Relaxed structures: Fm-3m Pt(111) on P63/mmc Na3As(0001)

3 cells of Pt(111) on 1 of Na3As(0001), with [11-2] along [11-20]; the film is strained by +4.0% and +4.0% in the plane and −4.6% along its normal. The learned potential PET-MAD placed the film on the substrate, for up to three pairs of terminations. DFT then relaxed up to 6 Å on each side of the interface, with the rest of the substrate held and the rest of the film rigid, and the same atoms of each slab alone.

The interface (As5Na15Pt18), relaxed in r2SCAN+rVV10:
38
Lattice="5.0107 0 0 -2.5054 4.3394 0 0 0 48" pbc="T T F"
Na 0.002 2.894 7.375
As 2.506 1.444 8.805
Na -2.504 4.338 8.885
Na -0.006 2.888 10.372
Na 2.493 1.445 11.79
Na 0 0 13.309
As 0 2.893 13.309
Na 2.505 1.446 14.819
Na 0 2.893 16.263
Na 0 0 17.773
As 2.505 1.446 17.773
Na 0 2.893 19.283
Na 2.505 1.446 20.727
Na 0 0 22.237
As 0 2.893 22.237
Na 2.493 1.47 23.73
Na -0.057 2.951 25.198
As 2.364 1.589 26.621
Na 4.785 0.172 26.971
Na -0.535 3.275 28.095
Pt 2.892 1.292 29.078
Pt 0.417 1.221 29.768
Pt 1.667 3.424 29.919
Pt 3.37 0.942 31.766
Pt -1.601 3.817 31.983
Pt 0.837 2.341 32.12
Pt 2.586 2.338 34.14
Pt 0.033 3.861 34.144
Pt -0.014 0.889 34.157
Pt 1.702 0.905 36.289
Pt -0.804 2.351 36.289
Pt 1.702 3.797 36.289
Pt 3.373 0.907 38.432
Pt 0.868 2.353 38.432
Pt -1.638 3.8 38.432
Pt 0.033 0.909 40.61
Pt 2.538 2.356 40.61
Pt 0.033 3.803 40.61

The strained slab of Fm-3m Pt(111) alone (Pt18), relaxed in r2SCAN+rVV10:
18
Lattice="5.0107 0 0 -2.5054 4.3394 0 0 0 24" pbc="T T F"
Pt 1.679 0.916 6.635
Pt -0.827 2.363 6.635
Pt 1.679 3.809 6.635
Pt 3.354 0.926 8.813
Pt 0.849 2.373 8.813
Pt -1.657 3.819 8.813
Pt 0.019 0.936 10.944
Pt 2.524 2.382 10.944
Pt 0.019 3.829 10.944
Pt 1.688 0.935 13.076
Pt -0.817 2.381 13.076
Pt 1.688 3.828 13.076
Pt 3.36 0.937 15.22
Pt 0.854 2.384 15.22
Pt -1.651 3.83 15.22
Pt 0.02 0.94 17.398
Pt 2.525 2.386 17.398
Pt 0.02 3.833 17.398
